Relaxed crystal structures

AgGaO2 (Pna21), relaxed in r2SCANh:
{"group": "Pna2_1", "cell": {"a": 5.538, "b": 7.145, "c": 5.482}, "sites": [["Ag", "4a", 0.0497, 0.1268, 0], ["Ga", "4a", 0.0615, 0.6244, 0.0044], ["O", "4a", 0.0387, 0.5818, 0.3341], ["O", "4a", 0.12, 0.1684, 0.4272]]}

Ag8Ga7SbO16 (P1), relaxed in r2SCANh:
{"group": "P1", "cell": {"a": 7.903, "b": 9.28, "c": 8.926, "alpha": 73.75, "beta": 113.12, "gamma": 62.3}, "sites": [["Ag", "1a", 0.9503, 0.0887, 0.0381], ["Ag", "1a", 0.094, 0.1333, 0.7214], ["Ag", "1a", 0.5727, 0.7592, 0.859], ["Ag", "1a", 0.4847, 0.4267, 0.9536], ["Ag", "1a", 0.9849, 0.5613, 0.5872], ["Ag", "1a", 0.1217, 0.6149, 0.2458], ["Ag", "1a", 0.5769, 0.2599, 0.3571], ["Ag", "1a", 0.4763, 0.9288, 0.4622], ["Sb", "1a", 0.9938, 0.2896, 0.3632], ["Ga", "1a", 0.0873, 0.866, 0.4902], ["Ga", "1a", 0.6139, 0.5, 0.6259], ["Ga", "1a", 0.4498, 0.7151, 0.175], ["Ga", "1a", 0.9648, 0.8181, 0.811], ["Ga", "1a", 0.099, 0.3701, 1.0083], ["Ga", "1a", 0.5893, 0.0032, 0.1219], ["Ga", "1a", 0.4868, 0.2067, 0.6843], ["O", "1a", 0.9614, 0.4272, 0.13], ["O", "1a", 0.0406, 0.0752, 0.3177], ["O", "1a", 0.5613, 0.6752, 0.4163], ["O", "1a", 0.4689, 0.8885, 0.0395], ["O", "1a", 0.9395, 0.3295, 0.8356], ["O", "1a", 0.1589, 0.3954, 0.4722], ["O", "1a", 0.6449, 0.9656, 0.716], ["O", "1a", 0.4147, 0.6488, 0.6728], ["O", "1a", 0.9915, 0.9373, 0.6317], ["O", "1a", 0.0728, 0.5747, 0.8627], ["O", "1a", 0.5446, 0.1743, 0.915], ["O", "1a", 0.5956, 0.3199, 0.5964], ["O", "1a", 0.9097, 0.8216, 0.3372], ["O", "1a", 0.1405, 0.7987, 0.0397], ["O", "1a", 0.6356, 0.4833, 0.1955], ["O", "1a", 0.4212, 0.1488, 0.1921]]}

TlAg7Ga8O16 (P1), relaxed in r2SCANh:
{"group": "P1", "cell": {"a": 7.797, "b": 9.076, "c": 9.058, "alpha": 74.85, "beta": 114.86, "gamma": 64.53}, "sites": [["Tl", "1a", 0.9541, 0.0912, 0.0372], ["Ag", "1a", 0.0553, 0.163, 0.7049], ["Ag", "1a", 0.5503, 0.7855, 0.836], ["Ag", "1a", 0.4497, 0.462, 0.9174], ["Ag", "1a", 0.9321, 0.6045, 0.5247], ["Ag", "1a", 0.057, 0.655, 0.2199], ["Ag", "1a", 0.5482, 0.2856, 0.3363], ["Ag", "1a", 0.4616, 0.9619, 0.4192], ["Ga", "1a", 0.9487, 0.3441, 0.2837], ["Ga", "1a", 0.065, 0.9077, 0.4734], ["Ga", "1a", 0.5576, 0.5405, 0.583], ["Ga", "1a", 0.4459, 0.7132, 0.1549], ["Ga", "1a", 0.9411, 0.8422, 0.7809], ["Ga", "1a", 0.0601, 0.4155, 0.9586], ["Ga", "1a", 0.5571, 0.0344, 0.0891], ["Ga", "1a", 0.4385, 0.224, 0.6543], ["O", "1a", 0.9596, 0.4766, 0.0991], ["O", "1a", 0.0702, 0.0968, 0.3443], ["O", "1a", 0.5217, 0.7009, 0.381], ["O", "1a", 0.4644, 0.8921, 0.024], ["O", "1a", 0.8799, 0.3767, 0.787], ["O", "1a", 0.1183, 0.3339, 0.5063], ["O", "1a", 0.6249, 0.9871, 0.689], ["O", "1a", 0.3786, 0.6836, 0.6438], ["O", "1a", 0.9601, 0.9791, 0.6075], ["O", "1a", 0.0387, 0.6095, 0.8036], ["O", "1a", 0.525, 0.1945, 0.8886], ["O", "1a", 0.4738, 0.3904, 0.5279], ["O", "1a", 0.8767, 0.8701, 0.3041], ["O", "1a", 0.1401, 0.787, 0.022], ["O", "1a", 0.6325, 0.4795, 0.1868], ["O", "1a", 0.3739, 0.1914, 0.1384]]}

Ag8BiGa7O16 (P1), relaxed in r2SCANh:
{"group": "P1", "cell": {"a": 7.973, "b": 8.756, "c": 9.245, "alpha": 76.03, "beta": 115.82, "gamma": 64.77}, "sites": [["Ag", "1a", 0.9503, 0.0887, 0.0381], ["Ag", "1a", 0.0842, 0.1079, 0.7384], ["Ag", "1a", 0.5587, 0.7517, 0.8356], ["Ag", "1a", 0.4628, 0.4426, 0.9035], ["Ag", "1a", 0.927, 0.5693, 0.52], ["Ag", "1a", 0.0729, 0.6472, 0.205], ["Ag", "1a", 0.5281, 0.2479, 0.3408], ["Ag", "1a", 0.4467, 0.9499, 0.4024], ["Bi", "1a", 0.9254, 0.3622, 0.2772], ["Ga", "1a", 0.0634, 0.8814, 0.4637], ["Ga", "1a", 0.5622, 0.5093, 0.5825], ["Ga", "1a", 0.4172, 0.6989, 0.1447], ["Ga", "1a", 0.9437, 0.8201, 0.7677], ["Ga", "1a", 0.0738, 0.3854, 0.9438], ["Ga", "1a", 0.5825, -0.009, 0.094], ["Ga", "1a", 0.4737, 0.1734, 0.6813], ["O", "1a", 0.9815, 0.4734, 0.0742], ["O", "1a", 0.0492, 0.0792, 0.3147], ["O", "1a", 0.5219, 0.6682, 0.3787], ["O", "1a", 0.5011, 0.8328, 0.0407], ["O", "1a", 0.8739, 0.3441, 0.7921], ["O", "1a", 0.1752, 0.2517, 0.5756], ["O", "1a", 0.6375, 0.9465, 0.6817], ["O", "1a", 0.3778, 0.6673, 0.6312], ["O", "1a", 0.9524, 0.9589, 0.5892], ["O", "1a", 0.0649, 0.5753, 0.7954], ["O", "1a", 0.5882, 0.1347, 0.9171], ["O", "1a", 0.4653, 0.3613, 0.5299], ["O", "1a", 0.8908, 0.8221, 0.3123], ["O", "1a", 0.1003, 0.8252, -0.0171], ["O", "1a", 0.5701, 0.4531, 0.1729], ["O", "1a", 0.3763, 0.1537, 0.1225]]}

Ag8InGa7O16 (P1), relaxed in r2SCANh:
{"group": "P1", "cell": {"a": 7.842, "b": 9.056, "c": 9.05, "alpha": 75.13, "beta": 114.66, "gamma": 64.11}, "sites": [["Ag", "1a", 0.9503, 0.0887, 0.0381], ["Ag", "1a", 0.0687, 0.1315, 0.7301], ["Ag", "1a", 0.5444, 0.7756, 0.8382], ["Ag", "1a", 0.4683, 0.4352, 0.9283], ["Ag", "1a", 0.9392, 0.5805, 0.5417], ["Ag", "1a", 0.0754, 0.6417, 0.2281], ["Ag", "1a", 0.5447, 0.2653, 0.3479], ["Ag", "1a", 0.4701, 0.9396, 0.4297], ["In", "1a", 0.9478, 0.3285, 0.2913], ["Ga", "1a", 0.0722, 0.8811, 0.479], ["Ga", "1a", 0.5708, 0.5157, 0.6008], ["Ga", "1a", 0.4319, 0.7104, 0.1605], ["Ga", "1a", 0.9462, 0.8301, 0.7871], ["Ga", "1a", 0.0709, 0.3983, 0.967], ["Ga", "1a", 0.5741, 0.0095, 0.1048], ["Ga", "1a", 0.4589, 0.1985, 0.6772], ["O", "1a", 0.9624, 0.4823, 0.0947], ["O", "1a", 0.0669, 0.0638, 0.3271], ["O", "1a", 0.5314, 0.6775, 0.3973], ["O", "1a", 0.4774, 0.8702, 0.0386], ["O", "1a", 0.889, 0.3494, 0.8115], ["O", "1a", 0.1446, 0.2985, 0.5473], ["O", "1a", 0.6301, 0.9691, 0.6918], ["O", "1a", 0.3882, 0.6627, 0.6577], ["O", "1a", 0.9645, 0.9629, 0.6091], ["O", "1a", 0.0565, 0.5913, 0.8185], ["O", "1a", 0.5642, 0.1592, 0.916], ["O", "1a", 0.4807, 0.3706, 0.5421], ["O", "1a", 0.8878, 0.8344, 0.3236], ["O", "1a", 0.1142, 0.8167, 0.0119], ["O", "1a", 0.5996, 0.4749, 0.1873], ["O", "1a", 0.3819, 0.1716, 0.1466]]}

YAg8Ga7O16 (P1), relaxed in r2SCANh:
{"group": "P1", "cell": {"a": 7.909, "b": 9.014, "c": 9.072, "alpha": 75.75, "beta": 114.9, "gamma": 63.94}, "sites": [["Ag", "1a", 0.9503, 0.0887, 0.0381], ["Ag", "1a", 0.084, 0.1094, 0.7308], ["Ag", "1a", 0.5526, 0.7583, 0.8378], ["Ag", "1a", 0.4692, 0.4194, 0.9279], ["Ag", "1a", 0.9291, 0.5664, 0.5326], ["Ag", "1a", 0.0799, 0.6274, 0.2225], ["Ag", "1a", 0.5464, 0.2484, 0.3486], ["Ag", "1a", 0.4625, 0.9321, 0.4216], ["Y", "1a", 0.9424, 0.3212, 0.2871], ["Ga", "1a", 0.0792, 0.858, 0.4809], ["Ga", "1a", 0.5748, 0.4994, 0.6002], ["Ga", "1a", 0.4204, 0.7017, 0.1548], ["Ga", "1a", 0.9459, 0.8182, 0.7822], ["Ga", "1a", 0.0763, 0.3862, 0.9592], ["Ga", "1a", 0.5823, -0.0105, 0.1065], ["Ga", "1a", 0.4686, 0.1801, 0.6834], ["O", "1a", 0.9695, 0.4703, 0.0868], ["O", "1a", 0.0733, 0.0411, 0.3322], ["O", "1a", 0.527, 0.6645, 0.3941], ["O", "1a", 0.4856, 0.8483, 0.0424], ["O", "1a", 0.8929, 0.3356, 0.806], ["O", "1a", 0.1593, 0.2774, 0.5585], ["O", "1a", 0.6325, 0.9535, 0.6883], ["O", "1a", 0.3944, 0.6429, 0.6607], ["O", "1a", 0.9658, 0.9481, 0.6054], ["O", "1a", 0.0609, 0.5786, 0.8107], ["O", "1a", 0.5822, 0.1348, 0.9244], ["O", "1a", 0.4847, 0.3532, 0.544], ["O", "1a", 0.8936, 0.8122, 0.325], ["O", "1a", 0.1031, 0.8163, 0.0024], ["O", "1a", 0.5833, 0.4656, 0.181], ["O", "1a", 0.384, 0.1573, 0.1409]]}

Ag8Ga7AlO16 (P1), relaxed in r2SCANh:
{"group": "P1", "cell": {"a": 7.781, "b": 8.972, "c": 8.986, "alpha": 75.03, "beta": 115.64, "gamma": 64.83}, "sites": [["Ag", "1a", 0.9503, 0.0887, 0.0381], ["Ag", "1a", 0.0422, 0.1723, 0.7001], ["Ag", "1a", 0.5513, 0.7909, 0.8366], ["Ag", "1a", 0.447, 0.468, 0.9084], ["Ag", "1a", 0.9528, 0.5874, 0.535], ["Ag", "1a", 0.0388, 0.6656, 0.2017], ["Ag", "1a", 0.5502, 0.2952, 0.3322], ["Ag", "1a", 0.4393, 0.9698, 0.403], ["Al", "1a", 0.9341, 0.3499, 0.2727], ["Ga", "1a", 0.0572, 0.9159, 0.4599], ["Ga", "1a", 0.5575, 0.5386, 0.5849], ["Ga", "1a", 0.438, 0.7243, 0.1504], ["Ga", "1a", 0.9354, 0.8489, 0.7745], ["Ga", "1a", 0.0578, 0.412, 0.9628], ["Ga", "1a", 0.5567, 0.0402, 0.0838], ["Ga", "1a", 0.4321, 0.2267, 0.646], ["O", "1a", 0.9603, 0.4707, 0.1051], ["O", "1a", 0.0259, 0.1206, 0.3057], ["O", "1a", 0.5393, 0.6927, 0.3897], ["O", "1a", 0.4527, 0.9039, 0.0137], ["O", "1a", 0.8764, 0.3592, 0.8068], ["O", "1a", 0.1138, 0.3236, 0.497], ["O", "1a", 0.6169, 0.9919, 0.6758], ["O", "1a", 0.3767, 0.6959, 0.6358], ["O", "1a", 0.9592, 0.9807, 0.6004], ["O", "1a", 0.0339, 0.6102, 0.8064], ["O", "1a", 0.5309, 0.1972, 0.8844], ["O", "1a", 0.4537, 0.4028, 0.5131], ["O", "1a", 0.8768, 0.8625, 0.3038], ["O", "1a", 0.1198, 0.8199, 0.0103], ["O", "1a", 0.6289, 0.492, 0.1791], ["O", "1a", 0.3786, 0.1942, 0.1382]]}

LiAg7Ga8O16 (P1), relaxed in r2SCANh:
{"group": "P1", "cell": {"a": 7.768, "b": 8.897, "c": 8.919, "alpha": 74.79, "beta": 115.74, "gamma": 65.34}, "sites": [["Li", "1a", 0.9033, 0.1194, 0.0208], ["Ag", "1a", 0.04, 0.1725, 0.7179], ["Ag", "1a", 0.5584, 0.7842, 0.8421], ["Ag", "1a", 0.43, 0.4713, 0.9006], ["Ag", "1a", 0.9673, 0.5704, 0.5459], ["Ag", "1a", 0.0456, 0.6707, 0.204], ["Ag", "1a", 0.5543, 0.2853, 0.3393], ["Ag", "1a", 0.4458, 0.9636, 0.4087], ["Ga", "1a", 0.937, 0.3403, 0.2772], ["Ga", "1a", 0.0613, 0.9125, 0.46], ["Ga", "1a", 0.5647, 0.5298, 0.5951], ["Ga", "1a", 0.4367, 0.7251, 0.1542], ["Ga", "1a", 0.9441, 0.8472, 0.7819], ["Ga", "1a", 0.0599, 0.4047, 0.9686], ["Ga", "1a", 0.5692, 0.0335, 0.0892], ["Ga", "1a", 0.4444, 0.2162, 0.6561], ["O", "1a", 0.9715, 0.4745, 0.1124], ["O", "1a", 0.0169, 0.1132, 0.2791], ["O", "1a", 0.5565, 0.6805, 0.4026], ["O", "1a", 0.4598, 0.8999, 0.0163], ["O", "1a", 0.8721, 0.3403, 0.8351], ["O", "1a", 0.1319, 0.2988, 0.5214], ["O", "1a", 0.6246, 0.9869, 0.6766], ["O", "1a", 0.38, 0.6939, 0.6384], ["O", "1a", 0.9699, 0.9778, 0.6048], ["O", "1a", 0.0327, 0.6083, 0.8109], ["O", "1a", 0.5787, 0.1764, 0.9044], ["O", "1a", 0.4517, 0.4008, 0.5141], ["O", "1a", 0.882, 0.8497, 0.3172], ["O", "1a", 0.1113, 0.8417, 0.0096], ["O", "1a", 0.6186, 0.4912, 0.1786], ["O", "1a", 0.3806, 0.1912, 0.1344]]}

NaAg7Ga8O16 (P1), relaxed in r2SCANh:
{"group": "P1", "cell": {"a": 7.778, "b": 8.988, "c": 8.98, "alpha": 74.65, "beta": 114.94, "gamma": 64.64}, "sites": [["Na", "1a", 0.9346, 0.0904, 0.035], ["Ag", "1a", 0.0484, 0.1641, 0.7105], ["Ag", "1a", 0.5451, 0.7875, 0.8357], ["Ag", "1a", 0.4392, 0.4689, 0.9124], ["Ag", "1a", 0.9463, 0.5948, 0.5327], ["Ag", "1a", 0.0535, 0.6571, 0.211], ["Ag", "1a", 0.5438, 0.286, 0.3346], ["Ag", "1a", 0.46, 0.959, 0.4232], ["Ga", "1a", 0.94, 0.3431, 0.2806], ["Ga", "1a", 0.0616, 0.9118, 0.4643], ["Ga", "1a", 0.5632, 0.5326, 0.5919], ["Ga", "1a", 0.4388, 0.7212, 0.1552], ["Ga", "1a", 0.9415, 0.8451, 0.7826], ["Ga", "1a", 0.0567, 0.4085, 0.9638], ["Ga", "1a", 0.5615, 0.0357, 0.0879], ["Ga", "1a", 0.4371, 0.2232, 0.6549], ["O", "1a", 0.9582, 0.4792, 0.1026], ["O", "1a", 0.0419, 0.1067, 0.307], ["O", "1a", 0.5372, 0.6922, 0.3929], ["O", "1a", 0.4634, 0.8958, 0.022], ["O", "1a", 0.8774, 0.351, 0.8168], ["O", "1a", 0.1202, 0.3202, 0.5123], ["O", "1a", 0.6238, 0.9873, 0.6866], ["O", "1a", 0.3779, 0.6883, 0.6418], ["O", "1a", 0.9594, 0.979, 0.6025], ["O", "1a", 0.0325, 0.6089, 0.8084], ["O", "1a", 0.5449, 0.1918, 0.8939], ["O", "1a", 0.462, 0.3961, 0.5205], ["O", "1a", 0.8816, 0.8623, 0.3044], ["O", "1a", 0.1191, 0.8252, 0.0119], ["O", "1a", 0.6225, 0.4856, 0.1852], ["O", "1a", 0.3754, 0.1884, 0.139]]}
